Relaxed surfaces of CoNi2 (P-3m1)

Miller indices refer to the conventional cell with roughly a = 2.5 Å, c = 6.0 Å. A slab's termination, or an adsorbate's site, needn't be the most stable one. Unless it was free, the lattice is the bulk crystal's, which may come from another functional.

A (11-20) slab (7 Co and 14 Ni atoms, net moment 24.4 μB), relaxed in r2SCAN:
21
Lattice="4.2517 0 0 0 6.0811 0 0 0 21.3841" pbc="T T F"
Co 0 0 7.137
Ni 1.407 2.021 7.089
Ni 2.845 4.06 7.089
Co 2.126 0 8.175
Ni 3.531 2.029 8.197
Ni 0.721 4.052 8.197
Co 0 0 9.465
Ni 1.416 2.018 9.48
Ni 2.835 4.063 9.48
Co 2.126 0 10.692
Ni 3.556 2.023 10.692
Ni 0.695 4.059 10.692
Co 0 0 11.919
Ni 1.416 2.018 11.904
Ni 2.835 4.063 11.904
Co 2.126 0 13.209
Ni 3.531 2.029 13.187
Ni 0.721 4.052 13.187
Co 0 0 14.248
Ni 1.407 2.021 14.295
Ni 2.845 4.06 14.295

A (11-20) slab with H2O added as an adsorbate (14 Co, 2 H, 28 Ni and 1 O atoms, net moment 47.7 μB), relaxed in r2SCAN with the first 24 atoms held:
45
Lattice="4.2517 6.0811 0 -4.2517 6.0811 0 0 0 21.3841" pbc="T T F"
Ni 1.407 2.021 5.839
Ni -1.407 4.06 5.839
Ni 1.407 8.102 5.839
Ni -1.407 10.141 5.839
Co 0 0 5.887
Co 0 6.081 5.887
Ni -0.721 2.029 6.947
Ni 0.721 4.052 6.947
Co -2.126 6.081 6.925
Co 2.126 6.081 6.925
Ni -0.721 8.11 6.947
Ni 0.721 10.133 6.947
Co 0 0 8.215
Ni -1.416 4.063 8.23
Ni 2.835 4.063 8.23
Co 0 6.081 8.215
Ni -2.835 8.099 8.23
Ni 1.416 8.099 8.23
Ni -0.695 2.023 9.442
Ni 0.695 4.059 9.442
Co -2.126 6.081 9.442
Co 2.126 6.081 9.442
Ni -0.695 8.104 9.442
Ni 0.695 10.14 9.442
Ni -1.426 4.065 10.648
Ni -2.83 8.098 10.647
Co -0.007 6.087 10.663
Ni 1.412 8.102 10.654
Ni -1.41 10.134 10.699
Co 0.002 12.156 10.657
Ni -0.723 2.043 11.925
Ni 0.714 4.047 11.922
Co 2.121 6.091 11.934
Ni 0.702 10.132 11.949
Co -2.117 6.078 11.966
Ni -0.712 8.104 11.952
Co 0 0.03 12.97
Ni 1.384 2.005 13.017
Ni -1.41 4.061 13.047
Co 0.011 6.066 13.006
Ni 1.422 8.091 13.035
Ni 2.814 4.08 13.14
H 0.12 9.847 14.968
O -0.844 9.806 15.092
H -1.023 8.859 15.196

A (11-20) slab with H2O added as an adsorbate (14 Co, 2 H, 28 Ni and 1 O atoms, net moment 47.7 μB), relaxed in r2SCAN with the first 24 atoms held:
45
Lattice="4.2517 6.0811 0 -4.2517 6.0811 0 0 0 21.3841" pbc="T T F"
Ni 1.407 2.021 5.839
Ni -1.407 4.06 5.839
Ni 1.407 8.102 5.839
Ni -1.407 10.141 5.839
Co 0 0 5.887
Co 0 6.081 5.887
Ni -0.721 2.029 6.947
Ni 0.721 4.052 6.947
Co -2.126 6.081 6.925
Co 2.126 6.081 6.925
Ni -0.721 8.11 6.947
Ni 0.721 10.133 6.947
Co 0 0 8.215
Ni -1.416 4.063 8.23
Ni 2.835 4.063 8.23
Co 0 6.081 8.215
Ni -2.835 8.099 8.23
Ni 1.416 8.099 8.23
Ni -0.695 2.023 9.442
Ni 0.695 4.059 9.442
Co -2.126 6.081 9.442
Co 2.126 6.081 9.442
Ni -0.695 8.104 9.442
Ni 0.695 10.14 9.442
Ni 2.836 4.065 10.65
Co -0.004 0.006 10.697
Ni 1.412 2.019 10.653
Ni -1.415 4.062 10.653
Co 0.002 6.078 10.663
Ni 1.42 8.098 10.654
Ni -0.714 2.027 11.938
Ni 0.71 4.057 11.937
Ni -0.708 8.102 11.913
Ni 0.712 10.146 11.93
Co -2.142 6.086 11.956
Co 2.138 6.078 11.97
Ni -1.418 4.059 13.04
Co 0.001 6.083 12.994
Ni -2.821 8.114 13.019
Ni 1.393 8.116 13.028
Ni -1.418 10.114 13.019
Co -4.231 6.056 13.094
H -0.577 1.469 15.009
H 2.731 6.348 15.045
O 3.673 6.581 15.075

A (11-20) slab with NH3 added as an adsorbate (14 Co, 3 H, 1 N and 28 Ni atoms, net moment 47.6 μB), relaxed in r2SCAN with the first 24 atoms held:
46
Lattice="4.2517 6.0811 0 -4.2517 6.0811 0 0 0 21.3841" pbc="T T F"
Ni 1.407 2.021 5.839
Ni -1.407 4.06 5.839
Ni 1.407 8.102 5.839
Ni -1.407 10.141 5.839
Co 0 0 5.887
Co 0 6.081 5.887
Ni -0.721 2.029 6.947
Ni 0.721 4.052 6.947
Co -2.126 6.081 6.925
Co 2.126 6.081 6.925
Ni -0.721 8.11 6.947
Ni 0.721 10.133 6.947
Co 0 0 8.215
Ni -1.416 4.063 8.23
Ni 2.835 4.063 8.23
Co 0 6.081 8.215
Ni -2.835 8.099 8.23
Ni 1.416 8.099 8.23
Ni -0.695 2.023 9.442
Ni 0.695 4.059 9.442
Co -2.126 6.081 9.442
Co 2.126 6.081 9.442
Ni -0.695 8.104 9.442
Ni 0.695 10.14 9.442
Ni -1.417 4.061 10.644
Ni -2.831 8.099 10.646
Ni 2.836 4.063 10.651
Co 0.004 6.088 10.653
Ni 1.418 8.105 10.703
Co 0 12.159 10.658
Ni -0.714 2.032 11.929
Ni 0.728 4.04 11.94
Co 2.129 6.074 11.948
Ni -0.707 8.114 11.939
Ni 0.718 10.134 11.932
Co -2.13 6.087 11.953
Ni -1.394 4.085 13.016
Co -4.246 6.086 12.996
Co -0.012 6.056 12.972
Ni -2.838 8.1 13.046
Ni -1.404 10.144 13.038
Ni 1.403 8.096 13.154
N 1.506 8.049 15.16
H 1.698 7.106 15.481
H 2.249 8.652 15.499
H 0.63 8.359 15.568

A (11-20) slab with NH3 added as an adsorbate (14 Co, 3 H, 1 N and 28 Ni atoms, net moment 47.6 μB), relaxed in r2SCAN with the first 24 atoms held:
46
Lattice="4.2517 6.0811 0 -4.2517 6.0811 0 0 0 21.3841" pbc="T T F"
Ni 1.407 2.021 5.839
Ni -1.407 4.06 5.839
Ni 1.407 8.102 5.839
Ni -1.407 10.141 5.839
Co 0 0 5.887
Co 0 6.081 5.887
Ni -0.721 2.029 6.947
Ni 0.721 4.052 6.947
Co -2.126 6.081 6.925
Co 2.126 6.081 6.925
Ni -0.721 8.11 6.947
Ni 0.721 10.133 6.947
Co 0 0 8.215
Ni -1.416 4.063 8.23
Ni 2.835 4.063 8.23
Co 0 6.081 8.215
Ni -2.835 8.099 8.23
Ni 1.416 8.099 8.23
Ni -0.695 2.023 9.442
Ni 0.695 4.059 9.442
Co -2.126 6.081 9.442
Co 2.126 6.081 9.442
Ni -0.695 8.104 9.442
Ni 0.695 10.14 9.442
Ni 2.837 4.064 10.646
Ni -2.837 8.098 10.647
Co 0 0 10.672
Ni -1.418 4.063 10.654
Co -0.001 6.081 10.663
Ni 1.418 8.099 10.654
Ni -0.71 2.015 11.943
Ni 0.711 4.056 11.928
Ni -0.712 8.105 11.927
Ni 0.709 10.148 11.94
Co -2.152 6.087 11.963
Co 2.145 6.075 11.961
Ni 1.429 2.046 13.023
Ni -1.408 4.058 13.034
Co 0 6.081 12.986
Ni 1.405 8.107 13.033
Ni -1.426 10.118 13.018
Co 0.005 0.006 13.095
N 4.143 6.074 15.177
H 3.174 5.992 15.465
H 0.404 11.357 15.535
H 0.278 0.837 15.587
